Relaxed surfaces of TiLi3Ni7O11 (P1)

Miller indices refer to the conventional cell with roughly a = 5.1 Å, b = 5.1 Å, c = 7.7 Å, alpha = 83.7°, beta = 90.0°, gamma = 80.4°. A slab's termination, or an adsorbate's site, needn't be the most stable one. Unless it was free, the lattice is the bulk crystal's, which may come from another functional.

A (1-10) slab (12 Li, 28 Ni, 44 O and 4 Ti atoms, net moment 2.4 μB), relaxed in r2SCAN with the first 32 atoms held:
88
Lattice="7.7143 0 0 0.4272 7.7118 0 0 0 27.4073" pbc="T T F"
O 1.498 6.569 11.359
Ni 2.674 4.769 11.509
Li 4.867 1.337 11.727
O 3.599 2.978 11.705
O 6.558 7.29 11.927
Ni 7.598 5.48 12.128
O 0.956 3.761 12.218
Ni 2.114 2.053 12.389
O 3.342 0.311 12.619
Ni 4.871 6.259 12.644
O 5.96 4.515 12.861
O 0.567 1.094 13.001
Ni 7.053 2.792 12.987
Ni 2.058 6.995 13.294
O 3.237 5.317 13.401
Ni 4.304 3.553 13.548
Li 6.636 0.005 13.934
O 5.417 1.821 13.86
O 0.437 6.036 14.015
Li 1.56 4.361 14.133
O 2.702 2.422 14.247
Ti 3.772 0.742 14.437
O 5.34 6.837 14.614
Ni 6.516 5.037 14.764
Li 0.994 1.606 14.981
O 7.441 3.247 14.959
O 2.686 7.559 15.182
Ni 3.726 5.749 15.383
O 4.797 4.029 15.473
Ni 5.956 2.322 15.644
O 7.184 0.58 15.873
Ni 0.999 6.528 15.899
O 5.25 0.783 7.273
Li 6.796 6.933 7.373
O 7.895 5.335 7.642
Li 1.325 3.716 7.734
O 2.562 1.797 7.904
Ti 3.699 0.411 8.071
O 5.343 5.96 8.261
Ni 6.472 4.435 8.359
Li 0.852 1.245 8.474
O 7.476 2.863 8.473
O 2.852 6.703 8.561
Ni 3.821 5.151 8.911
Ni 5.94 1.733 8.967
O 4.871 3.573 9.066
O 7.217 0.067 9.33
Ni 1.038 5.987 9.277
O 2.227 4.29 9.527
Ni 3.209 2.502 9.714
O 4.332 0.745 9.829
Ni 5.927 6.704 10.043
O 7.144 5.058 10.208
Ni 0.426 3.278 10.314
O 1.557 1.575 10.614
Li 3.212 7.412 10.682
O 4.317 5.742 10.81
Li 5.427 4.017 10.941
O 6.589 2.158 11.063
Ti 7.611 0.509 11.163
O 2.101 4.79 16.125
Ni 3.171 3.063 16.239
O 4.375 1.363 16.268
Ni 5.922 7.28 16.536
O 7.083 5.568 16.668
Ni 0.443 3.801 16.776
O 1.521 2.046 17.013
Li 2.754 0.35 17.119
Li 5.358 4.581 17.302
O 4.299 6.337 17.273
O 6.535 2.676 17.601
Ti 7.618 1.054 17.735
O 1.418 7.072 17.937
Ni 2.64 5.372 18.017
Li 4.742 1.895 18.173
O 3.76 3.648 18.248
O 6.106 0.044 18.449
Ni 7.522 5.944 18.608
O 1.004 4.307 18.686
Ni 2.195 2.611 18.847
O 3.303 0.975 19.107
Ni 4.809 7.074 19.067
Ni 7.213 3.276 19.419
O 0.574 1.611 19.513
O 6.21 4.881 19.637
Ni 2.192 7.7 19.668
Ni 4.404 4.589 19.8
O 3.282 6.08 19.86

A (1-10) slab (12 Li, 28 Ni, 44 O and 4 Ti atoms, net moment 0.3 μB), relaxed in r2SCAN with the first 33 atoms held:
88
Lattice="7.7143 0 0 0.4272 7.7118 0 0 0 27.4902" pbc="T T F"
O 3.237 5.317 11.387
Ni 4.304 3.553 11.534
O 5.417 1.821 11.846
Li 6.636 0.005 11.92
O 0.437 6.036 12.002
Li 1.56 4.361 12.12
O 2.702 2.422 12.233
Ti 3.772 0.742 12.423
O 5.34 6.837 12.6
Ni 6.516 5.037 12.751
O 7.441 3.247 12.946
Li 0.994 1.606 12.968
O 2.686 7.559 13.168
Ni 3.726 5.749 13.369
O 4.797 4.029 13.459
Ni 5.956 2.322 13.631
O 7.184 0.58 13.86
Ni 0.999 6.528 13.885
O 2.088 4.783 14.102
O 4.409 1.362 14.243
Ni 3.18 3.061 14.228
Ni 5.9 7.264 14.535
O 7.079 5.586 14.642
Ni 0.432 3.822 14.789
O 1.545 2.089 15.101
Li 2.764 0.274 15.175
O 4.279 6.305 15.256
Li 5.402 4.63 15.375
O 6.544 2.691 15.488
Ti 7.614 1.01 15.678
O 1.468 7.106 15.855
Ni 2.643 5.306 16.005
O 3.569 3.516 16.201
O 7.571 7.452 7.37
Ni 0.896 5.794 7.528
O 1.915 4.076 7.67
O 4.152 0.8 7.812
Ni 3.136 2.341 7.823
Ni 5.694 6.962 8.006
O 7.152 4.768 8.234
Ni 0.425 3.219 8.396
O 1.459 1.644 8.599
Li 3.287 7.413 8.713
O 4.351 5.78 8.76
Li 5.462 4.173 8.935
Ti 7.537 0.482 8.98
O 6.672 2.202 9.058
O 1.525 6.571 9.295
Ni 2.704 4.778 9.429
Li 4.847 1.385 9.575
O 3.596 2.998 9.673
O 6.532 7.284 9.864
Ni 7.596 5.473 10.116
O 0.979 3.764 10.263
Ni 2.098 2.039 10.395
O 3.326 0.322 10.62
Ni 4.87 6.262 10.624
O 5.963 4.511 10.874
O 0.597 1.051 10.997
Ni 7.067 2.745 10.987
Ni 2.042 7.002 11.253
Li 4.832 1.906 16.107
O 6.084 0.124 16.418
Ni 7.57 6.02 16.612
O 0.926 4.297 16.709
Ni 2.073 2.587 16.879
O 3.31 0.811 17.041
Ni 4.844 6.78 17.129
O 5.917 5.032 17.385
O 0.509 1.609 17.544
Ni 7.035 3.321 17.525
Ni 1.978 7.529 17.877
O 3.171 5.857 17.957
Ni 4.247 4.119 18.1
Li 6.582 0.497 18.341
O 0.384 6.573 18.481
O 5.398 2.324 18.554
Li 1.388 4.868 18.57
O 2.726 2.94 18.685
Ti 3.748 1.276 18.75
O 5.367 7.42 19.088
Ni 6.547 5.697 19.195
Li 1.129 2.27 19.428
O 7.611 3.825 19.435
O 2.394 0.432 19.715
Ni 3.811 6.436 19.762
O 4.845 4.839 20
Ni 5.946 3.366 20.069

A (1-10) slab (12 Li, 28 Ni, 44 O and 4 Ti atoms, net moment 2.1 μB), relaxed in r2SCAN with the first 33 atoms held:
88
Lattice="7.7143 0 0 0.4272 7.7118 0 0 0 27.4902" pbc="T T F"
O 3.237 5.317 11.387
Ni 4.304 3.553 11.534
O 5.417 1.821 11.846
Li 6.636 0.005 11.92
O 0.437 6.036 12.002
Li 1.56 4.361 12.12
O 2.702 2.422 12.233
Ti 3.772 0.742 12.423
O 5.34 6.837 12.6
Ni 6.516 5.037 12.751
O 7.441 3.247 12.946
Li 0.994 1.606 12.968
O 2.686 7.559 13.168
Ni 3.726 5.749 13.369
O 4.797 4.029 13.459
Ni 5.956 2.322 13.631
O 7.184 0.58 13.86
Ni 0.999 6.528 13.885
O 2.088 4.783 14.102
O 4.409 1.362 14.243
Ni 3.18 3.061 14.228
Ni 5.9 7.264 14.535
O 7.079 5.586 14.642
Ni 0.432 3.822 14.789
O 1.545 2.089 15.101
Li 2.764 0.274 15.175
O 4.279 6.305 15.256
Li 5.402 4.63 15.375
O 6.544 2.691 15.488
Ti 7.614 1.01 15.678
O 1.468 7.106 15.855
Ni 2.643 5.306 16.005
O 3.569 3.516 16.201
O 7.434 7.368 7.442
Ni 0.818 5.773 7.537
O 1.898 4.079 7.65
O 4.148 0.831 7.815
Ni 3.088 2.399 7.842
Ni 5.613 7.081 8.036
O 7.131 4.706 8.253
O 1.42 1.559 8.415
Ni 0.416 3.184 8.365
O 4.372 5.834 8.731
Li 3.198 7.465 8.732
O 6.666 2.186 9.049
Li 5.424 4.136 8.962
Ti 7.562 0.509 9.056
O 1.522 6.528 9.281
Ni 2.698 4.789 9.421
Li 4.847 1.455 9.636
O 3.727 3.083 9.574
O 6.483 7.273 9.855
Ni 7.587 5.458 10.112
O 1 3.741 10.23
Ni 2.112 2.033 10.361
O 3.314 0.328 10.61
Ni 4.865 6.265 10.631
O 5.966 4.516 10.882
O 0.479 0.963 10.962
Ni 7.077 2.74 10.986
Ni 2.036 6.991 11.256
Li 4.832 1.905 16.1
O 6.085 0.124 16.42
Ni 7.57 6.02 16.611
O 0.926 4.298 16.709
Ni 2.076 2.587 16.874
O 3.312 0.809 17.04
Ni 4.845 6.78 17.128
O 5.919 5.033 17.386
O 0.518 1.614 17.541
Ni 7.037 3.322 17.525
Ni 1.98 7.529 17.876
O 3.172 5.858 17.958
Ni 4.248 4.119 18.099
Li 6.582 0.496 18.341
O 0.384 6.575 18.481
O 5.399 2.324 18.559
Li 1.388 4.87 18.568
Ti 3.752 1.274 18.748
O 2.723 2.941 18.672
O 5.368 7.42 19.088
Ni 6.548 5.697 19.195
Li 1.132 2.272 19.427
O 7.613 3.825 19.435
O 2.397 0.435 19.715
Ni 3.812 6.437 19.762
O 4.844 4.838 19.999
Ni 5.948 3.368 20.071

A (111) slab (18 Li, 42 Ni, 66 O and 6 Ti atoms), relaxed in r2SCAN with the first 52 atoms held:
132
Lattice="6.5319 0 0 1.3008 16.8302 0 0 0 25.6489" pbc="T T F"
O 1.41 1.453 10.846
O 5.326 9.868 10.846
Li 3.261 5.748 10.873
Li 7.177 14.163 10.873
O 3.286 7.739 11.214
O 7.202 16.154 11.214
Ni 1.33 3.557 11.253
Ni 5.247 11.972 11.253
Li 5.964 1.303 11.523
Li 3.349 9.718 11.523
O 1.306 5.595 11.613
O 5.222 14.01 11.613
O 6.045 3.457 11.896
Ni 1.362 7.604 11.89
O 3.43 11.872 11.896
Ni 5.278 16.019 11.89
O 3.931 1.275 12.099
O 1.315 9.69 12.099
Ni 5.882 5.511 12.2
Ni 3.266 13.927 12.2
Li 3.882 3.406 12.533
O 5.885 7.562 12.454
Li 1.266 11.821 12.533
O 3.27 15.978 12.454
Ni 2.006 1.163 12.846
Ni 5.922 9.578 12.846
O 4.001 5.417 13.023
O 1.385 13.832 13.023
O 1.869 3.266 13.073
Ni 3.958 7.438 13.136
O 5.785 11.681 13.073
Ni 1.343 15.854 13.136
O 6.578 1.152 13.474
Ni 1.999 5.313 13.506
O 3.962 9.567 13.474
Ni 5.916 13.728 13.506
O 2.021 7.336 13.8
O 5.938 15.751 13.8
Ti 6.539 3.101 13.854
Ti 3.923 11.516 13.854
Ni 4.569 0.968 14.08
O 6.493 5.08 14.143
Ni 1.953 9.384 14.08
O 3.877 13.496 14.143
O 4.694 3.024 14.369
Li 6.545 7.319 14.396
O 2.078 11.439 14.369
Li 3.929 15.734 14.396
O 2.654 0.895 14.737
O 6.57 9.31 14.737
Ni 4.614 5.128 14.776
Ni 1.999 13.543 14.776
Li 6.257 4.484 7.578
Li 3.641 12.899 7.578
O 6.281 6.291 7.829
O 3.666 14.707 7.829
Li 6.298 8.214 8.076
Li 3.683 16.629 8.076
O 4.529 4.32 8.196
O 1.914 12.735 8.196
O 2.571 1.923 8.467
Ni 4.548 6.156 8.464
O 6.487 10.338 8.467
Ni 1.932 14.571 8.464
Ni 2.683 3.981 8.717
Ni 6.6 12.396 8.717
O 2.685 6.032 8.94
O 4.542 8.026 8.859
O 6.601 14.447 8.94
O 1.927 16.441 8.859
Li 0.654 1.779 9.113
Li 4.571 10.194 9.113
O 0.727 3.919 9.447
Ni 2.679 8.05 9.374
O 4.643 12.334 9.447
Ni 6.595 16.465 9.374
Ni 0.688 5.941 9.54
Ni 4.605 14.356 9.54
O 5.206 1.708 9.634
O 2.59 10.123 9.634
Ni 5.256 3.742 9.948
O 0.731 8.02 9.91
Ni 2.641 12.157 9.948
O 4.647 16.435 9.91
Ti 3.37 1.609 10.06
Ti 7.286 10.024 10.06
O 5.31 5.91 10.352
O 2.695 14.325 10.352
O 3.203 3.553 10.625
Ni 5.223 7.867 10.617
O 7.119 11.968 10.625
Ni 2.608 16.282 10.617
Li 2.718 2.836 14.927
Li 6.634 11.251 14.927
O 4.557 7.15 15.187
O 1.941 15.565 15.187
Ni 0.708 0.756 15.443
Ni 4.624 9.171 15.443
O 2.611 4.989 15.473
O 6.527 13.404 15.473
O 0.641 2.845 15.72
O 4.557 11.26 15.72
Ni 2.607 7.129 15.773
Ni 6.523 15.544 15.773
O 5.211 0.736 16
Li 0.525 4.916 16.016
O 2.596 9.151 16
Li 4.441 13.331 16.016
Ni 5.25 2.71 16.307
Ni 2.635 11.125 16.307
Ni 3.3 0.626 16.636
Ni 7.216 9.041 16.636
O 0.642 7.029 16.732
O 4.558 15.444 16.732
O 5.209 4.748 16.789
O 2.594 13.163 16.789
O 3.41 2.677 17.004
O 7.327 11.092 17.004
Ti 3.343 4.641 17.108
Ni 5.183 7.004 17.084
Ti 7.259 13.056 17.108
Ni 2.567 15.419 17.084
O 1.45 0.597 17.318
O 5.366 9.012 17.318
Ni 1.503 2.506 17.522
Ni 5.42 10.921 17.522
O 3.326 6.488 17.715
O 7.243 14.904 17.715
Ni 1.456 6.179 18.145
Ni 5.372 14.594 18.144
O 1.762 4.342 18.198
O 5.679 12.757 18.198

A (101) slab (18 Li, 42 Ni, 66 O and 6 Ti atoms), relaxed in r2SCAN with the first 44 atoms held:
132
Lattice="10.0849 0 0 4.9437 9.2813 0 0 0 26.8078" pbc="T T F"
Li 1.734 0.08 11.487
Li 6.776 0.08 11.487
O 6.842 4.688 11.562
O 11.884 4.688 11.562
Ni 2.561 2.78 11.882
Ni 7.604 2.78 11.882
O 7.517 7.319 11.934
O 12.56 7.319 11.934
O 3.438 0.961 12.329
O 8.481 0.961 12.329
Ti 3.323 5.552 12.34
Ti 8.366 5.552 12.34
O 4.221 3.811 12.667
O 9.263 3.811 12.667
Ni 9.203 8.408 12.7
Ni 14.246 8.408 12.7
O 5.016 6.506 12.912
O 10.059 6.506 12.912
Ni 5.118 1.889 13.05
Ni 10.16 1.889 13.05
Ni 5.919 4.667 13.456
Ni 10.961 4.667 13.456
O 0.811 0.082 13.593
O 5.854 0.082 13.593
O 1.754 2.833 13.747
O 6.797 2.833 13.747
Li 6.647 7.499 13.759
Li 11.69 7.499 13.759
O 7.646 5.598 14.108
O 12.688 5.598 14.108
Ni 2.568 0.98 14.167
Ni 7.611 0.98 14.167
Ni 3.429 3.735 14.603
Ni 8.472 3.735 14.603
O 8.469 8.478 14.659
O 13.512 8.478 14.659
O 4.212 1.899 14.961
O 9.255 1.899 14.961
Li 4.307 6.5 14.976
Li 9.349 6.5 14.976
Ni 0.072 0.071 15.32
Ni 5.114 0.071 15.32
O 5.099 4.688 15.298
O 10.141 4.688 15.298
O 2.914 1.76 7.444
O 7.957 1.76 7.444
Li 7.804 6.313 7.72
Li 12.847 6.313 7.72
Ni 3.574 0.027 7.863
Ni 8.616 0.027 7.863
O 3.459 4.611 7.872
O 8.501 4.611 7.873
O 4.178 7.479 8.176
O 9.22 7.479 8.176
Ti 4.055 2.938 8.282
Ti 9.098 2.937 8.282
O 5.143 0.939 8.599
O 10.186 0.94 8.599
Ni 4.998 5.534 8.652
Ni 10.04 5.534 8.652
O 5.771 3.645 8.828
O 10.813 3.645 8.828
Ni 5.805 8.389 8.981
Ni 10.848 8.388 8.981
Ni 1.712 1.873 9.212
Ni 6.754 1.873 9.212
O 6.611 6.562 9.342
O 11.653 6.561 9.342
Li 7.329 4.577 9.561
Li 12.371 4.577 9.56
O 7.522 9.266 9.593
O 12.564 9.266 9.593
O 3.37 2.796 10.009
O 8.413 2.796 10.009
Ni 8.367 7.461 10.041
Ni 13.409 7.461 10.041
Ni 4.28 0.948 10.459
Ni 9.322 0.948 10.459
O 4.297 5.716 10.536
O 9.34 5.716 10.536
Li 5.155 3.639 10.812
Li 10.197 3.639 10.812
O 4.969 8.381 10.837
O 10.012 8.381 10.837
O 5.941 1.875 11.164
O 10.984 1.876 11.164
Ni 5.878 6.546 11.176
Ni 10.921 6.546 11.176
Li 5.925 2.876 15.648
Li 10.968 2.876 15.648
O 5.99 7.488 15.698
O 11.032 7.488 15.698
O 1.739 0.851 16.047
O 6.782 0.851 16.047
Ni 6.758 5.597 16.03
Ni 11.801 5.597 16.03
O 2.615 3.765 16.464
O 7.657 3.765 16.464
Ti 7.493 8.368 16.451
Ti 12.536 8.368 16.451
O 8.415 6.612 16.82
O 13.457 6.612 16.82
Ni 3.438 1.916 16.858
Ni 8.48 1.916 16.858
O 4.284 0.028 17.041
O 9.326 0.028 17.041
Ni 4.275 4.734 17.193
Ni 9.318 4.733 17.193
O 5.085 2.861 17.734
O 10.128 2.861 17.734
Ni 5.033 7.49 17.755
Ni 10.075 7.49 17.755
Li 0.996 1.077 17.881
Li 6.038 1.077 17.881
O 5.974 5.675 17.894
O 11.016 5.675 17.894
O 6.76 8.388 18.183
O 11.803 8.388 18.183
Ni 6.738 3.785 18.269
Ni 11.781 3.784 18.269
O 2.617 1.9 18.738
O 7.659 1.9 18.738
Ni 7.643 6.542 18.729
Ni 12.685 6.542 18.729
O 3.237 4.737 19.031
O 8.28 4.737 19.031
Li 3.165 0.061 19.121
Li 8.207 0.061 19.122
Ni 3.972 3.065 19.269
Ni 9.015 3.065 19.269
O 9.037 7.613 19.284
O 14.079 7.613 19.285

A (010) slab (18 Li, 42 Ni, 66 O and 6 Ti atoms), relaxed in r2SCAN with the first 60 atoms held:
132
Lattice="7.7237 0 0 0.1082 10.1308 0 0 0 29.9654" pbc="T T F"
Ni 6.091 0.816 11.818
O 2.261 3.385 11.846
Ni 6.145 5.881 11.818
O 2.315 8.45 11.846
O 5.086 2.353 12.213
O 5.14 7.418 12.213
Ni 1.214 5.048 12.299
Ni 1.268 10.113 12.299
Li 3.872 4.239 12.717
Li 3.926 9.304 12.717
O 0.039 1.682 12.844
O 0.094 6.748 12.844
Li 6.654 3.378 13.102
Li 6.708 8.443 13.102
O 2.771 0.887 13.197
O 2.825 5.952 13.197
O 5.691 0.057 13.605
Ni 1.739 2.583 13.632
O 5.745 5.122 13.605
Ni 1.794 7.648 13.632
Ni 4.473 1.683 14.057
O 0.617 4.291 14.129
Ni 4.527 6.749 14.057
O 0.671 9.357 14.129
Ti 7.309 0.824 14.497
Ti 7.363 5.89 14.497
O 3.421 3.351 14.559
O 3.475 8.416 14.559
Ni 2.366 5.034 15.014
Ni 2.421 10.1 15.014
O 6.141 2.408 15.072
O 6.195 7.474 15.072
O 1.136 1.652 15.422
Ni 5.081 4.179 15.418
O 1.19 6.717 15.422
Ni 5.135 9.244 15.418
O 3.97 0.804 15.832
O 4.024 5.869 15.832
Li 0.163 3.37 15.976
Li 0.217 8.435 15.976
O 6.654 0.116 16.278
O 6.708 5.182 16.278
Ni 2.869 2.531 16.356
Ni 2.923 7.596 16.356
Ni 5.611 1.652 16.767
O 1.781 4.221 16.796
Ni 5.665 6.718 16.767
O 1.835 9.287 16.796
Ni 0.679 0.819 17.249
O 4.605 3.19 17.163
Ni 0.733 5.884 17.249
O 4.659 8.255 17.163
Li 3.337 0.01 17.666
Li 3.391 5.075 17.666
O 7.282 2.519 17.793
O 7.336 7.584 17.793
O 2.29 1.723 18.147
Li 6.173 4.214 18.051
O 2.344 6.788 18.147
Li 6.227 9.28 18.051
Ni 1.834 4.556 7.547
Ni 1.888 9.621 7.547
O 0.587 0.928 7.904
O 0.641 5.994 7.904
O 3.3 0.214 8.252
Li 7.278 2.572 8.349
O 3.354 5.279 8.252
Li 7.332 7.638 8.349
O 6.233 4.232 8.749
O 6.287 9.297 8.749
Ni 2.222 1.781 8.817
Ni 2.276 6.847 8.816
O 1.171 3.49 8.98
O 1.225 8.556 8.98
Ni 4.927 0.775 9.123
Ni 4.981 5.84 9.123
Ti 7.609 0.032 9.481
Ti 7.663 5.098 9.481
O 3.893 2.475 9.651
O 3.947 7.541 9.651
O 6.62 1.61 9.967
O 6.674 6.676 9.967
Ni 2.867 4.211 10.061
Ni 2.921 9.276 10.061
O 1.635 0.806 10.487
Ni 5.562 3.335 10.48
O 1.689 5.872 10.487
Ni 5.616 8.4 10.481
O 4.517 5.035 10.896
O 4.571 10.101 10.896
Li 0.645 2.551 11.099
Li 0.699 7.617 11.099
O 7.274 4.301 11.294
O 7.329 9.366 11.294
Ni 3.354 1.689 11.426
Ni 3.408 6.755 11.426
O 5.206 0.936 18.539
O 5.26 6.001 18.539
Ni 1.221 3.411 18.55
Ni 1.275 8.477 18.55
Ni 3.995 2.503 18.972
Ni 4.049 7.569 18.972
O 0.097 0.097 19.064
O 0.151 5.163 19.064
O 2.954 4.161 19.454
O 3.008 9.226 19.454
Ti 6.862 1.724 19.579
Ti 6.916 6.789 19.579
O 5.717 3.33 19.94
O 5.771 8.396 19.94
Ni 1.772 0.767 19.981
Ni 1.826 5.833 19.981
Ni 4.594 4.984 20.342
Ni 4.648 10.05 20.342
O 0.731 2.542 20.357
O 0.785 7.608 20.357
O 3.353 1.666 20.868
Li 7.408 4.389 20.906
O 3.407 6.732 20.868
Li 7.462 9.455 20.906
O 6.089 0.935 21.122
O 6.143 6 21.122
Ni 2.322 3.321 21.192
Ni 2.376 8.387 21.192
Ni 5.009 2.498 21.578
O 1.4 4.817 21.63
Ni 5.063 7.564 21.578
O 1.454 9.882 21.63
O 3.883 3.973 22.015
O 3.937 9.038 22.015
Li 2.861 0.444 22.382
Li 2.915 5.509 22.382

A (01-1) slab (18 Li, 42 Ni, 66 O and 6 Ti atoms), relaxed in r2SCAN with the first 48 atoms held:
132
Lattice="10.1314 0 0 -4.3169 9.5889 0 0 0 26.3002" pbc="T T F"
O 4.339 1.395 10.977
O 9.405 1.395 10.977
Li 2.54 0.214 11.336
Li 7.606 0.214 11.336
O -3.484 8.668 11.374
O 1.581 8.668 11.374
Ni -0.089 7.434 11.641
Ni 4.977 7.434 11.641
O -1.761 6.281 11.805
O 3.304 6.281 11.805
Ni 1.649 5.106 11.927
Ni 6.714 5.106 11.927
Li 3.366 2.76 12.225
Li 8.432 2.76 12.225
O 0.035 3.815 12.177
O 5.101 3.815 12.177
O 1.682 1.661 12.586
O 6.748 1.661 12.586
Ni -0.005 0.405 12.707
Ni 5.06 0.405 12.707
O -0.908 8.848 12.869
O 4.158 8.848 12.869
Ni -2.587 7.674 13.063
Ni 2.479 7.674 13.063
O 0.763 6.445 13.193
O 5.829 6.445 13.193
Ni -0.915 5.31 13.392
Ni 4.151 5.31 13.392
O 2.391 4.208 13.653
O 7.457 4.208 13.653
Ti 0.82 2.896 13.773
Ti 5.886 2.896 13.773
O -0.768 1.854 13.97
O 4.297 1.854 13.97
Ni 2.601 0.621 14.134
Ni 7.667 0.621 14.134
O -3.401 9.086 14.303
O 1.665 9.086 14.303
Li -0.037 7.926 14.441
Li 5.029 7.926 14.441
O -1.91 6.609 14.647
O 3.156 6.609 14.647
Ni 1.629 5.53 14.836
Ni 6.695 5.53 14.836
O 0.105 4.369 14.964
O 5.171 4.369 14.964
Li 3.371 3.188 15.323
Li 8.437 3.188 15.323
Li -2.99 6.733 7.513
Li 2.076 6.733 7.513
O 0.66 5.524 7.631
O 5.726 5.524 7.631
Ni -0.978 4.476 7.803
Ni 4.088 4.476 7.803
O 2.418 3.402 7.938
O 7.483 3.402 7.938
Ni 0.86 2.18 8.075
Ni 5.926 2.18 8.075
O 4.334 0.957 8.245
O 9.4 0.957 8.245
Li -1.741 9.417 8.533
Li 3.325 9.417 8.533
O -3.425 8.25 8.573
O 1.641 8.25 8.573
O -1.765 5.97 8.752
O 3.301 5.97 8.752
Ni -0.05 6.972 8.769
Ni 5.016 6.972 8.769
Ni 1.606 4.7 9.065
Ni 6.672 4.7 9.065
O -0.059 3.47 9.22
O 5.007 3.47 9.22
Ni 3.355 2.32 9.441
Ni 8.421 2.32 9.441
O 1.663 1.146 9.547
O 6.728 1.146 9.547
Ti 0.754 9.565 9.668
Ti 5.819 9.565 9.668
O -0.817 8.436 9.912
O 4.249 8.436 9.912
Ni -2.55 7.259 10.158
Ni 2.515 7.259 10.158
O 0.876 6.045 10.283
O 5.941 6.045 10.283
O 2.414 3.794 10.555
O 7.48 3.794 10.555
Li -0.921 4.871 10.605
Li 4.145 4.871 10.605
Ni 0.867 2.556 10.865
Ni 5.933 2.556 10.865
O 1.705 2.031 15.376
O 6.77 2.031 15.376
Ni 0.016 0.832 15.619
Ni 5.082 0.832 15.619
O -0.964 9.358 15.85
O 4.101 9.358 15.85
Ni -2.584 8.086 15.903
Ni 2.482 8.086 15.903
O 0.778 6.834 16.08
O 5.844 6.834 16.08
Li -1.002 5.782 16.29
Li 4.064 5.782 16.29
O 2.479 4.666 16.631
O 7.545 4.666 16.631
Ni 0.888 3.402 16.738
Ni 5.953 3.402 16.738
O -0.756 2.248 16.87
O 4.309 2.248 16.87
Ni 2.6 1.096 17.064
Ni 7.666 1.096 17.064
O -3.469 9.45 17.181
O 1.597 9.45 17.181
O -1.827 7.104 17.501
O 3.238 7.104 17.501
Ni -0.11 8.288 17.453
Ni 4.956 8.288 17.453
Ti 1.387 6.046 17.678
Ti 6.453 6.046 17.678
O 0.04 4.794 17.931
O 5.106 4.794 17.931
Ni -1.587 3.635 17.97
Ni 3.479 3.635 17.97
O 1.931 2.445 18.133
O 6.997 2.445 18.133
Li 0.009 1.201 18.322
Li 5.075 1.201 18.322
O 3.296 0.112 18.506
O 8.361 0.112 18.506
Ni -2.496 8.514 18.671
Ni 2.57 8.514 18.671
O 1.031 7.351 18.889
O 6.097 7.351 18.889
